Relaxed structures from a DFT study of the In vacancy at the perfect screw dislocation in InP (F-43m)

They can include metastable forms and reference structures, such as a clean host or a free molecule. Learned potentials proposed many of the starting structures, and made any amorphous part.

The defect in the dipole's cell (In287P288, charge +2), relaxed in r2SCAN:
575
Lattice="22.1075 -20.4519 2.0873 21.4886 20.4519 -2.0897 0 0 16.707" pbc="T T T"
In 31.328 10.667 -1.049
P 14.395 9.731 -0.783
P 28.915 9.843 -0.804
In 14.391 7.172 -0.689
P 26.535 6.438 -0.57
P 21.654 9.809 -0.565
In 16.803 10.597 -0.631
In 24.066 10.675 -0.61
P 16.796 13.156 -0.605
In 26.468 14.096 -0.647
P 19.263 6.383 -0.525
In 21.671 7.253 -0.501
P 24.053 13.234 -0.549
In 19.204 14.025 -0.518
P 19.172 16.58 -0.36
P 24.258 3.03 -0.252
In 19.303 3.832 -0.348
In 26.702 3.899 -0.301
In 21.575 17.458 -0.341
In 17.108 0.417 -0.023
In 42.336 0.416 0.022
In 24.244 0.483 0.041
P 21.476 20.005 -0.037
P 14.776 -0.521 0.058
In 6.013 0.493 0.099
In 21.9 -2.962 0.313
P 26.751 -3.788 0.442
In 14.7 -3.063 0.419
P 5.912 3.034 0.414
In 37.403 3.762 0.397
In 29.164 -2.944 0.536
P 35 2.847 0.542
P 12.349 -4.033 0.735
In 8.322 3.847 0.682
In 12.288 -6.551 0.811
P 8.326 6.416 0.792
P 31.617 -7.215 0.882
In 32.576 7.286 0.898
In 31.633 -9.791 0.998
P 10.745 9.782 1.033
P 32.563 9.832 0.999
In 10.744 7.213 1.144
P 9.838 -7.231 1.166
In 34.006 -6.351 1.242
P 30.189 6.417 1.212
P 33.93 -3.738 1.346
In 13.164 10.605 1.259
In 27.714 10.67 1.327
P 13.238 2.897 1.392
P 15.619 6.345 1.434
P 27.702 13.24 1.406
P 11.152 -0.607 1.525
In 30.657 3.892 1.536
In 18.029 7.208 1.544
In 25.302 7.282 1.514
P 18.019 9.767 1.473
P 25.288 9.838 1.467
In 20.428 10.634 1.523
In 15.572 14.018 1.463
P 4.944 -3.793 1.631
In 36.379 -3.005 1.633
In 7.34 -2.877 1.552
In 15.636 3.786 1.602
P 22.893 6.411 1.593
P 20.414 13.192 1.569
In 22.823 14.059 1.558
P 22.786 16.614 1.729
P 20.534 2.977 1.766
P 28.094 3.108 1.787
In 22.939 3.858 1.771
P 36.124 -0.465 2.003
In 13.461 0.388 2.015
P 18.215 -0.454 2.131
P 25.514 -0.361 2.148
In 2.37 0.448 2.071
In 20.606 0.433 2.093
In 38.598 0.389 2.091
In 27.904 0.583 2.136
P 7.235 -0.355 2.165
P 20.784 -17.486 2.395
In 23.19 -16.605 2.407
P 23.14 -3.806 2.422
In 18.287 -3.005 2.401
P 15.889 -3.88 2.532
In 25.543 -2.915 2.495
P 38.59 2.93 2.476
In 4.709 3.873 2.519
P 23.173 -14.048 2.563
In 18.327 -13.251 2.588
In 25.581 -13.18 2.649
In 20.737 -9.813 2.618
P 20.738 -7.25 2.57
In 23.145 -6.37 2.589
In 33.409 3.779 2.572
P 15.918 -14.128 2.679
P 18.329 -10.69 2.663
P 25.582 -10.616 2.682
P 27.989 -7.178 2.744
In 15.897 -6.435 2.666
P 30.389 -3.756 2.75
In 11.036 -3.016 2.697
In 27.988 -9.744 2.83
P 9.555 3.129 2.843
In 13.499 -9.836 2.868
P 13.494 -7.284 2.913
In 30.407 -6.347 2.931
P 33.788 6.336 2.901
In 9.481 0.592 3.087
In 31.33 10.655 3.138
P 35.269 -7.281 3.301
In 8.626 -6.335 3.306
P 11.984 6.352 3.283
In 11.991 3.779 3.404
In 28.979 7.181 3.356
P 14.378 9.773 3.388
P 28.932 9.765 3.377
P 8.659 -3.759 3.506
In 32.713 -2.955 3.52
In 14.392 7.206 3.488
In 16.794 10.615 3.542
In 26.462 14.081 3.521
P 19.249 6.362 3.65
P 26.53 6.427 3.588
P 21.647 9.796 3.611
In 24.058 10.662 3.566
P 16.78 13.176 3.563
P 24.048 13.221 3.626
P 37.65 -3.874 3.68
P 16.869 2.926 3.738
In 21.656 7.238 3.668
In 19.192 14.037 3.658
In 3.701 -2.959 3.764
In 40.058 -3.012 3.817
In 19.279 3.805 3.822
In 26.6 3.881 3.754
P 19.154 16.595 3.812
In 21.56 17.47 3.838
P 24.182 3.01 3.862
P 39.951 -0.462 4.086
P 3.53 -0.422 4.149
In 42.353 0.417 4.142
P 30.992 0.907 4.121
P 21.446 20.018 4.136
P 21.836 -0.435 4.184
In 16.901 0.388 4.156
In 5.902 0.454 4.238
In 24.212 0.466 4.171
In 35 0.484 4.21
P 14.463 -0.482 4.259
P 29.144 -0.308 4.28
P 24.414 -17.456 4.474
In 19.528 -16.653 4.499
P 19.503 -3.866 4.496
In 21.9 -2.984 4.484
P 26.769 -3.75 4.637
In 14.63 -3.03 4.594
P 5.94 3.017 4.591
P 34.765 2.998 4.648
In 37.263 3.793 4.556
P 19.536 -14.093 4.666
P 26.797 -14.022 4.742
In 21.947 -13.215 4.654
P 21.952 -10.652 4.709
P 17.114 -7.297 4.738
P 24.366 -7.208 4.696
In 19.517 -6.423 4.654
In 14.701 -13.279 4.801
In 17.113 -9.854 4.764
In 24.362 -9.776 4.757
In 26.775 -6.329 4.805
In 29.189 -2.906 4.795
In 29.206 -13.17 4.934
P 14.71 -10.725 4.909
P 29.206 -10.611 4.933
P 12.189 -3.777 4.886
P 32.597 -0.426 4.868
In 8.324 3.965 4.904
In 12.225 -6.373 4.982
P 8.315 6.499 4.982
In 32.518 7.133 5.027
P 31.625 -7.237 5.058
In 31.627 -9.805 5.168
P 32.525 9.714 5.171
P 10.748 9.798 5.212
P 30.182 6.053 5.329
In 10.754 7.231 5.319
P 9.828 -7.228 5.353
In 34.058 -6.492 5.378
P 34.094 -3.942 5.447
In 13.163 10.622 5.46
In 27.701 10.655 5.469
P 13.22 2.831 5.601
In 30.128 3.338 5.628
P 15.61 6.321 5.601
P 18.013 9.762 5.639
P 25.28 9.816 5.637
P 27.681 13.219 5.576
In 15.568 14.019 5.646
In 7.361 -2.927 5.703
In 18.02 7.2 5.717
In 25.289 7.257 5.676
In 20.424 10.633 5.695
P 20.414 13.194 5.737
In 22.825 14.066 5.728
P 4.95 -3.813 5.801
In 36.469 -3.011 5.776
In 15.62 3.755 5.786
P 22.879 6.4 5.763
P 27.649 2.935 5.9
P 20.522 2.967 5.933
In 22.927 3.848 5.928
P 22.795 16.624 5.895
In 9.457 0.552 6.044
P 36.435 -0.463 6.09
P 18.208 -0.477 6.225
In 20.593 0.419 6.225
In 38.809 0.421 6.213
P 25.337 -0.453 6.307
P 7.116 -0.419 6.291
In 2.357 0.449 6.277
In 27.705 0.413 6.282
In 13.355 0.346 6.445
P 20.774 -17.49 6.552
In 23.181 -16.613 6.57
P 23.092 -3.85 6.606
In 18.262 -3.024 6.556
P 38.587 2.949 6.582
P 23.171 -14.056 6.733
P 15.866 -3.913 6.662
In 25.488 -2.982 6.687
In 4.705 3.87 6.667
In 18.312 -13.257 6.77
In 25.579 -13.184 6.823
P 18.316 -10.697 6.847
In 20.725 -9.83 6.798
P 20.719 -7.27 6.753
In 15.874 -6.471 6.823
In 23.124 -6.405 6.769
P 15.895 -14.111 6.878
P 25.574 -10.625 6.856
P 27.979 -7.211 6.918
P 30.414 -3.824 6.938
In 13.454 -9.892 7.002
In 27.986 -9.774 7
P 13.462 -7.328 7.008
P 9.546 2.989 6.971
In 33.73 3.806 6.978
In 30.396 -6.389 7.109
In 11.036 -3.129 7.127
P 32.9 -0.604 7.115
P 33.75 6.361 7.109
In 31.313 10.611 7.293
In 28.954 7.133 7.407
P 35.257 -7.262 7.529
In 8.601 -6.363 7.492
In 32.833 -3.126 7.484
P 11.971 6.343 7.454
P 28.916 9.723 7.495
P 11.149 -0.613 7.614
In 11.946 3.776 7.556
P 14.391 9.735 7.553
P 8.606 -3.802 7.719
P 26.513 6.393 7.749
In 14.393 7.175 7.659
In 16.8 10.602 7.717
In 24.06 10.67 7.731
P 16.789 13.163 7.734
In 26.462 14.093 7.69
P 31.398 2.953 7.752
P 19.256 6.378 7.825
In 21.663 7.247 7.845
P 21.648 9.804 7.785
P 24.046 13.231 7.801
In 19.198 14.03 7.832
P 37.647 -3.873 7.877
In 3.713 -2.944 7.929
P 16.896 2.937 7.918
In 40.053 -3.008 8.004
In 19.293 3.825 7.994
In 26.497 3.851 7.997
P 19.169 16.588 7.984
In 21.573 17.464 8.01
In 35.139 0.375 8.149
P 24.1 2.986 8.057
P 39.953 -0.46 8.303
P 3.611 -0.403 8.323
In 17.103 0.407 8.325
In 42.348 0.422 8.339
P 21.472 20.013 8.298
P 14.772 -0.533 8.408
P 21.758 -0.443 8.37
P 28.91 -0.431 8.397
In 24.145 0.443 8.363
In 6.013 0.492 8.451
P 24.406 -17.452 8.644
In 19.524 -16.635 8.647
P 19.464 -3.868 8.67
In 21.863 -2.991 8.66
In 31.246 0.534 8.674
P 19.542 -14.085 8.838
In 21.952 -13.22 8.827
In 19.494 -6.426 8.83
P 26.737 -3.82 8.809
In 14.691 -3.077 8.77
P 5.913 3.033 8.765
In 37.417 3.768 8.758
P 26.798 -14.023 8.918
P 21.948 -10.662 8.884
In 17.093 -9.851 8.942
In 24.356 -9.795 8.936
P 17.087 -7.291 8.918
P 24.349 -7.237 8.873
In 29.142 -2.938 8.934
P 35.017 2.859 8.923
In 14.678 -13.25 8.995
In 26.756 -6.375 8.982
In 8.324 3.843 9.035
In 29.201 -13.154 9.144
P 14.676 -10.69 9.092
P 29.207 -10.597 9.122
P 12.34 -4.054 9.087
P 8.326 6.411 9.145
P 31.628 -7.229 9.245
In 12.273 -6.575 9.161
In 32.553 7.244 9.249
In 31.634 -9.8 9.355
P 10.746 9.77 9.389
P 32.547 9.8 9.361
P 9.828 -7.277 9.516
In 10.744 7.204 9.499
In 34.029 -6.39 9.593
P 30.116 6.5 9.576
In 13.171 10.578 9.612
In 27.712 10.653 9.611
P 34.008 -3.8 9.686
P 13.244 2.894 9.748
In 30.113 3.986 9.732
P 27.701 13.227 9.729
P 15.62 6.346 9.786
In 25.297 7.272 9.84
P 18.016 9.768 9.824
P 25.288 9.828 9.803
In 15.577 13.999 9.819
In 7.335 -2.882 9.904
P 11.154 -0.612 9.878
P 22.887 6.404 9.939
In 18.032 7.207 9.9
In 20.427 10.634 9.877
P 20.407 13.194 9.922
In 22.818 14.06 9.909
P 4.938 -3.796 9.981
In 36.442 -3.029 9.973
In 15.644 3.785 9.96
P 20.498 2.966 10.125
P 27.749 3.012 10.065
In 22.891 3.852 10.128
P 22.776 16.617 10.085
P 36.288 -0.483 10.286
In 13.465 0.384 10.368
In 38.718 0.397 10.404
In 2.368 0.451 10.418
In 27.715 0.456 10.447
P 18.195 -0.465 10.488
P 7.229 -0.359 10.52
P 25.345 -0.421 10.484
In 20.582 0.422 10.454
P 20.774 -17.481 10.707
In 23.184 -16.605 10.741
P 23.09 -3.841 10.771
In 18.273 -3.015 10.755
In 25.487 -2.962 10.84
P 38.668 2.934 10.8
P 23.171 -14.05 10.911
In 18.323 -13.253 10.945
P 20.717 -7.267 10.922
In 23.122 -6.397 10.939
P 15.876 -3.89 10.886
In 4.705 3.871 10.866
P 15.913 -14.125 11.038
In 25.58 -13.184 10.999
P 18.319 -10.694 11.015
P 25.581 -10.622 11.035
In 20.727 -9.826 10.97
In 15.885 -6.445 11.02
In 11.035 -3.021 11.047
P 27.995 -7.191 11.099
P 30.45 -3.768 11.104
In 33.798 3.804 11.109
In 13.481 -9.849 11.226
In 27.988 -9.753 11.183
P 9.554 3.124 11.198
P 13.481 -7.296 11.268
In 30.413 -6.346 11.287
P 33.79 6.361 11.275
In 9.478 0.586 11.44
In 31.283 0.606 11.544
In 31.336 10.683 11.486
In 8.625 -6.343 11.646
P 11.985 6.346 11.639
P 35.282 -7.317 11.658
In 28.895 7.336 11.692
P 28.908 9.88 11.716
P 31.383 3.14 11.754
In 11.991 3.774 11.758
In 14.395 7.2 11.845
P 14.379 9.765 11.752
P 8.659 -3.766 11.853
In 32.843 -3.056 11.853
P 26.504 6.447 11.938
In 16.795 10.609 11.9
In 24.068 10.658 11.912
P 16.779 13.171 11.928
In 26.467 14.073 11.856
P 37.674 -3.895 12.04
P 19.258 6.363 12.008
In 21.669 7.234 12.028
P 21.654 9.793 11.962
P 24.051 13.217 11.973
In 19.19 14.036 12.018
In 3.694 -2.958 12.116
P 16.879 2.931 12.104
In 26.509 3.899 12.118
In 40.074 -3.015 12.177
P 24.123 3.008 12.233
In 19.293 3.807 12.201
P 19.148 16.594 12.184
In 21.554 17.471 12.201
P 39.993 -0.464 12.443
P 3.517 -0.421 12.504
P 29.064 -0.341 12.54
In 16.908 0.393 12.521
In 35.322 0.394 12.513
In 42.386 0.421 12.499
In 24.174 0.465 12.544
P 21.438 20.019 12.513
P 14.468 -0.476 12.617
P 21.807 -0.44 12.553
In 5.892 0.454 12.592
P 24.409 -17.453 12.815
In 19.583 -16.641 12.836
In 21.888 -2.988 12.84
P 19.493 -3.868 12.852
P 5.932 3.017 12.943
In 37.475 3.802 12.94
P 19.552 -14.085 13.015
In 21.958 -13.21 13.007
P 24.353 -7.22 13.045
In 19.514 -6.423 13.008
P 26.74 -3.787 12.967
In 14.635 -3.023 12.95
P 33.025 -0.64 12.958
P 26.794 -14.024 13.094
P 21.951 -10.65 13.061
In 17.118 -9.848 13.119
In 24.36 -9.782 13.109
P 17.112 -7.293 13.093
In 29.134 -2.883 13.057
P 35.085 2.9 13.08
In 14.72 -13.266 13.164
In 26.761 -6.351 13.15
P 12.193 -3.765 13.24
In 29.203 -13.178 13.287
P 14.714 -10.715 13.268
P 29.201 -10.62 13.288
In 12.23 -6.358 13.334
In 8.318 3.961 13.256
P 8.311 6.495 13.336
P 31.627 -7.258 13.413
In 32.571 7.24 13.415
In 31.622 -9.82 13.523
P 32.555 9.801 13.529
P 10.746 9.791 13.569
P 9.833 -7.204 13.703
P 30.131 6.501 13.747
In 10.75 7.225 13.674
In 34.077 -6.58 13.76
P 34.138 -4.059 13.83
In 30.095 3.971 13.816
In 13.165 10.599 13.834
In 27.69 10.698 13.844
P 27.681 13.254 13.933
P 13.222 2.835 13.958
P 15.614 6.324 13.96
In 25.301 7.271 14.049
P 18.019 9.762 13.996
P 25.284 9.829 13.998
In 20.432 10.632 14.049
In 15.567 14 14.021
P 4.95 -3.817 14.145
In 7.36 -2.926 14.05
In 15.623 3.758 14.146
P 22.896 6.406 14.131
In 18.025 7.201 14.074
P 20.42 13.192 14.092
In 22.832 14.063 14.081
In 36.49 -3.082 14.153
P 27.742 3.062 14.219
P 22.799 16.621 14.25
P 20.559 2.98 14.317
In 22.976 3.856 14.345
In 9.453 0.552 14.397
P 36.565 -0.536 14.504
In 27.748 0.523 14.539
P 18.225 -0.462 14.592
P 7.111 -0.418 14.642
In 2.351 0.448 14.641
In 20.614 0.432 14.61
In 38.901 0.407 14.603
P 25.397 -0.403 14.656
In 13.357 0.353 14.801
P 20.802 -17.485 14.904
In 23.202 -16.607 14.924
In 18.276 -3.009 14.918
P 15.88 -3.893 15.02
P 23.113 -3.823 14.956
In 25.513 -2.948 15.016
P 38.69 2.934 14.989
In 4.704 3.872 15.024
P 23.179 -14.05 15.088
In 18.344 -13.234 15.124
P 20.731 -7.251 15.106
In 23.136 -6.382 15.119
P 15.938 -14.099 15.229
In 25.585 -13.18 15.178
P 18.334 -10.677 15.2
P 25.576 -10.62 15.211
In 20.741 -9.811 15.152
In 15.894 -6.448 15.181
P 30.391 -3.814 15.228
P 33.013 -0.662 15.189
In 33.846 3.79 15.229
P 27.976 -7.21 15.266
P 9.54 2.989 15.324
In 13.487 -9.844 15.36
In 27.987 -9.772 15.354
P 13.481 -7.288 15.363
In 30.39 -6.381 15.444
In 11.041 -3.118 15.48
P 33.781 6.357 15.453
In 8.605 -6.342 15.844
In 32.814 -3.171 15.784
P 31.404 3.133 15.813
P 11.969 6.344 15.809
P 35.26 -7.292 15.924
In 31.034 0.689 15.923
In 11.94 3.777 15.91
In 28.936 7.29 15.895
P 11.15 -0.603 15.969
P 8.61 -3.784 16.069
P 37.636 -3.895 16.28
In 3.719 -2.951 16.282
P 16.905 2.945 16.276
In 40.039 -3.015 16.382
In 35.187 0.394 16.457
P 39.941 -0.472 16.733
P 3.612 -0.408 16.681
P 21.84 -0.409 16.737
P 28.955 -0.401 16.725
P 24.406 -17.452 17.008
In 19.595 -16.627 17.024
P 19.497 -3.845 17.027
P 19.564 -14.075 17.194
In 21.969 -13.205 17.183
P 21.959 -10.646 17.239
P 24.36 -7.216 17.225
In 19.515 -6.405 17.186
P 26.799 -14.02 17.274
In 14.702 -13.241 17.34
In 17.112 -9.836 17.297
In 24.366 -9.778 17.29
P 17.107 -7.274 17.273
In 26.766 -6.352 17.327
P 14.697 -10.678 17.441
In 29.202 -13.15 17.498
P 29.207 -10.592 17.477
